Relaxed surfaces of NiTa2O6 (P42/mnm)

Miller indices refer to the conventional cell with roughly a = 4.7 Å, c = 9.2 Å. A slab's termination, or an adsorbate's site, needn't be the most stable one. Unless it was free, the lattice is the bulk crystal's, which may come from another functional.

A (110) slab with H added as an adsorbate (1 H, 12 Ni, 72 O and 24 Ta atoms), relaxed in r2SCAN with the first 66 atoms held:
109
Lattice="9.0837 0 0 0 13.3721 0 0 0 24.2963" pbc="T T F"
O 4.542 0 6.249
O 4.542 6.686 6.249
O 1.553 -0.001 6.284
O 7.531 -0.001 6.284
O 1.553 6.685 6.284
O 7.531 6.685 6.284
Ta 2.988 -0.001 7.382
Ta 6.095 -0.001 7.382
O 0 2.114 7.394
O 2.948 2.07 7.386
O 6.136 2.07 7.386
O 0 4.572 7.396
O 2.948 4.615 7.385
O 6.135 4.615 7.385
Ta 2.988 6.685 7.382
Ta 6.095 6.685 7.382
O 0 8.8 7.394
O 2.948 8.756 7.386
O 6.136 8.756 7.386
O 0 11.258 7.396
O 2.948 11.301 7.385
O 6.135 11.301 7.385
Ni 0 -0.001 7.487
Ni 0 6.685 7.487
Ni 4.542 3.342 7.599
Ni 4.542 10.028 7.599
Ta 1.54 3.343 7.704
Ta 7.544 3.343 7.704
Ta 1.54 10.029 7.704
Ta 7.544 10.029 7.704
O 4.542 -0.001 8.839
O 4.542 6.685 8.839
O 1.639 0 8.942
O 7.445 0 8.942
O 1.639 6.686 8.942
O 7.445 6.686 8.942
O 1.531 3.343 9.558
O 4.542 3.343 9.612
O 7.553 3.343 9.558
O 1.531 10.029 9.558
O 4.542 10.029 9.612
O 7.553 10.029 9.558
Ta 1.532 0 10.898
Ni 4.542 0 10.898
Ta 7.552 0 10.898
O 0 1.291 10.897
O 2.947 1.415 10.898
O 6.137 1.415 10.898
Ni 0 3.342 10.898
Ta 3.06 3.343 10.898
Ta 6.024 3.343 10.898
O 2.947 5.271 10.899
O 6.137 5.271 10.899
O 0 5.395 10.899
Ta 1.532 6.686 10.898
Ni 4.542 6.686 10.898
Ta 7.552 6.686 10.898
O 0 7.977 10.897
O 2.947 8.101 10.898
O 6.137 8.101 10.898
Ni 0 10.028 10.898
Ta 3.06 10.029 10.898
Ta 6.024 10.029 10.898
O 2.947 11.957 10.899
O 6.137 11.957 10.899
O 0 12.081 10.899
O 1.518 3.351 12.246
O 4.542 3.359 12.191
O 7.562 3.352 12.246
O 1.518 10.021 12.246
O 4.542 10.012 12.191
O 7.562 10.018 12.246
O 1.633 0 12.863
O 7.441 0.001 12.865
O 1.633 6.687 12.906
O 7.466 6.686 12.907
O 4.538 0 12.969
O 4.589 6.687 12.958
Ta 1.531 3.325 14.093
Ta 7.529 3.344 14.092
Ta 1.531 10.048 14.094
Ta 7.529 10.029 14.092
Ni 4.529 3.356 14.229
Ni 4.529 10.017 14.229
Ni 9.074 0 14.308
Ta 5.953 6.686 14.271
Ni 9.057 6.686 14.305
Ta 2.982 0 14.418
Ta 6.092 0 14.42
O 2.932 2.073 14.426
O 6.139 2.08 14.434
O 9.067 2.122 14.408
O 9.072 4.579 14.432
O 6.148 4.666 14.416
O 6.149 8.706 14.419
O 9.071 8.794 14.435
O 2.932 11.3 14.426
O 6.138 11.293 14.433
O 9.067 11.251 14.407
O 2.896 4.646 14.452
Ta 2.846 6.686 14.509
O 2.896 8.727 14.452
O 1.543 0 15.517
O 7.526 0 15.522
O 4.507 6.686 15.527
O 4.536 0 15.555
O 7.524 6.683 15.585
O 1.471 6.687 15.65
H 7.71 6.713 16.522

A (110) slab with Cl added as an adsorbate (1 Cl, 12 Ni, 72 O and 24 Ta atoms), relaxed in r2SCAN with the first 66 atoms held:
109
Lattice="9.0837 0 0 0 13.3721 0 0 0 24.2963" pbc="T T F"
O 4.542 0 6.249
O 4.542 6.686 6.249
O 1.553 -0.001 6.284
O 7.531 -0.001 6.284
O 1.553 6.685 6.284
O 7.531 6.685 6.284
Ta 2.988 -0.001 7.382
Ta 6.095 -0.001 7.382
O 0 2.114 7.394
O 2.948 2.07 7.386
O 6.136 2.07 7.386
O 0 4.572 7.396
O 2.948 4.615 7.385
O 6.135 4.615 7.385
Ta 2.988 6.685 7.382
Ta 6.095 6.685 7.382
O 0 8.8 7.394
O 2.948 8.756 7.386
O 6.136 8.756 7.386
O 0 11.258 7.396
O 2.948 11.301 7.385
O 6.135 11.301 7.385
Ni 0 -0.001 7.487
Ni 0 6.685 7.487
Ni 4.542 3.342 7.599
Ni 4.542 10.028 7.599
Ta 1.54 3.343 7.704
Ta 7.544 3.343 7.704
Ta 1.54 10.029 7.704
Ta 7.544 10.029 7.704
O 4.542 -0.001 8.839
O 4.542 6.685 8.839
O 1.639 0 8.942
O 7.445 0 8.942
O 1.639 6.686 8.942
O 7.445 6.686 8.942
O 1.531 3.343 9.558
O 4.542 3.343 9.612
O 7.553 3.343 9.558
O 1.531 10.029 9.558
O 4.542 10.029 9.612
O 7.553 10.029 9.558
Ta 1.532 0 10.898
Ni 4.542 0 10.898
Ta 7.552 0 10.898
O 0 1.291 10.897
O 2.947 1.415 10.898
O 6.137 1.415 10.898
Ni 0 3.342 10.898
Ta 3.06 3.343 10.898
Ta 6.024 3.343 10.898
O 2.947 5.271 10.899
O 6.137 5.271 10.899
O 0 5.395 10.899
Ta 1.532 6.686 10.898
Ni 4.542 6.686 10.898
Ta 7.552 6.686 10.898
O 0 7.977 10.897
O 2.947 8.101 10.898
O 6.137 8.101 10.898
Ni 0 10.028 10.898
Ta 3.06 10.029 10.898
Ta 6.024 10.029 10.898
O 2.947 11.957 10.899
O 6.137 11.957 10.899
O 0 12.081 10.899
O 4.57 3.343 12.17
O 7.556 3.343 12.195
O 1.535 10.029 12.237
O 4.544 10.029 12.184
O 7.553 10.029 12.239
O 1.604 3.343 12.268
O 1.629 6.742 12.852
O 4.574 6.727 12.948
O 7.47 6.713 12.857
O 1.629 13.317 12.852
O 4.574 13.33 12.948
O 7.47 13.346 12.857
Ta 7.611 3.343 14.042
Ta 1.561 10.029 14.094
Ta 7.549 10.029 14.096
Ni 4.589 3.343 14.155
Ni 4.559 10.03 14.205
Ni 0.022 -0.001 14.325
O 3.036 2.032 14.252
O 9.073 2.084 14.26
Ta 1.606 3.343 14.309
O 9.073 4.602 14.259
O 3.036 4.654 14.253
Ni 0.022 6.687 14.324
Ta 3.023 0.02 14.371
Ta 6.11 0.03 14.398
O 6.158 2.066 14.381
O 6.158 4.621 14.382
Ta 3.023 6.667 14.371
Ta 6.11 6.657 14.398
O 0.016 8.802 14.414
O 2.964 8.755 14.41
O 6.156 8.751 14.421
O 0.016 11.257 14.414
O 2.964 11.303 14.41
O 6.156 11.308 14.42
O 1.553 0.03 15.456
O 4.559 -0.001 15.527
O 7.582 0 15.477
O 1.553 6.657 15.456
O 4.559 6.688 15.527
O 7.582 6.686 15.477
Cl 1.551 3.343 16.638

A (110) slab (12 Ni, 72 O and 24 Ta atoms), relaxed in r2SCAN with the first 66 atoms held:
108
Lattice="9.0837 0 0 0 13.3721 0 0 0 24.2963" pbc="T T F"
O 4.542 0 6.249
O 4.542 6.686 6.249
O 1.553 -0.001 6.284
O 7.531 -0.001 6.284
O 1.553 6.685 6.284
O 7.531 6.685 6.284
Ta 2.988 -0.001 7.382
Ta 6.095 -0.001 7.382
O 0 2.114 7.394
O 2.948 2.07 7.386
O 6.136 2.07 7.386
O 0 4.572 7.396
O 2.948 4.615 7.385
O 6.135 4.615 7.385
Ta 2.988 6.685 7.382
Ta 6.095 6.685 7.382
O 0 8.8 7.394
O 2.948 8.756 7.386
O 6.136 8.756 7.386
O 0 11.258 7.396
O 2.948 11.301 7.385
O 6.135 11.301 7.385
Ni 0 -0.001 7.487
Ni 0 6.685 7.487
Ni 4.542 3.342 7.599
Ni 4.542 10.028 7.599
Ta 1.54 3.343 7.704
Ta 7.544 3.343 7.704
Ta 1.54 10.029 7.704
Ta 7.544 10.029 7.704
O 4.542 -0.001 8.839
O 4.542 6.685 8.839
O 1.639 0 8.942
O 7.445 0 8.942
O 1.639 6.686 8.942
O 7.445 6.686 8.942
O 1.531 3.343 9.558
O 4.542 3.343 9.612
O 7.553 3.343 9.558
O 1.531 10.029 9.558
O 4.542 10.029 9.612
O 7.553 10.029 9.558
Ta 1.532 0 10.898
Ni 4.542 0 10.898
Ta 7.552 0 10.898
O 0 1.291 10.897
O 2.947 1.415 10.898
O 6.137 1.415 10.898
Ni 0 3.342 10.898
Ta 3.06 3.343 10.898
Ta 6.024 3.343 10.898
O 2.947 5.271 10.899
O 6.137 5.271 10.899
O 0 5.395 10.899
Ta 1.532 6.686 10.898
Ni 4.542 6.686 10.898
Ta 7.552 6.686 10.898
O 0 7.977 10.897
O 2.947 8.101 10.898
O 6.137 8.101 10.898
Ni 0 10.028 10.898
Ta 3.06 10.029 10.898
Ta 6.024 10.029 10.898
O 2.947 11.957 10.899
O 6.137 11.957 10.899
O 0 12.081 10.899
O 1.531 3.342 12.238
O 4.542 3.343 12.184
O 7.554 3.343 12.237
O 1.53 10.029 12.237
O 4.542 10.029 12.184
O 7.553 10.029 12.238
O 1.638 0 12.855
O 7.445 0 12.854
O 1.638 6.688 12.854
O 7.445 6.687 12.854
O 4.541 -0.001 12.957
O 4.542 6.687 12.957
Ta 1.541 3.343 14.092
Ta 7.545 3.343 14.091
Ta 1.539 10.029 14.091
Ta 7.543 10.029 14.092
Ni 4.541 3.343 14.196
Ni 4.543 10.03 14.197
Ni 0 0 14.308
Ni 0.001 6.687 14.307
Ta 6.096 0.002 14.414
O 0 2.114 14.401
O 2.948 2.07 14.41
O 6.135 2.072 14.409
O 0 4.573 14.399
O 2.948 4.616 14.41
O 6.135 4.615 14.409
Ta 2.988 6.688 14.414
Ta 6.096 6.684 14.414
O 0 8.8 14.4
O 2.949 8.758 14.41
O 6.136 8.757 14.41
O 0 11.259 14.4
O 2.949 11.301 14.41
O 6.136 11.302 14.41
Ta 2.988 13.37 14.414
O 1.553 0 15.512
O 4.542 0 15.547
O 7.531 0 15.512
O 1.553 6.686 15.512
O 4.542 6.687 15.547
O 7.531 6.686 15.511
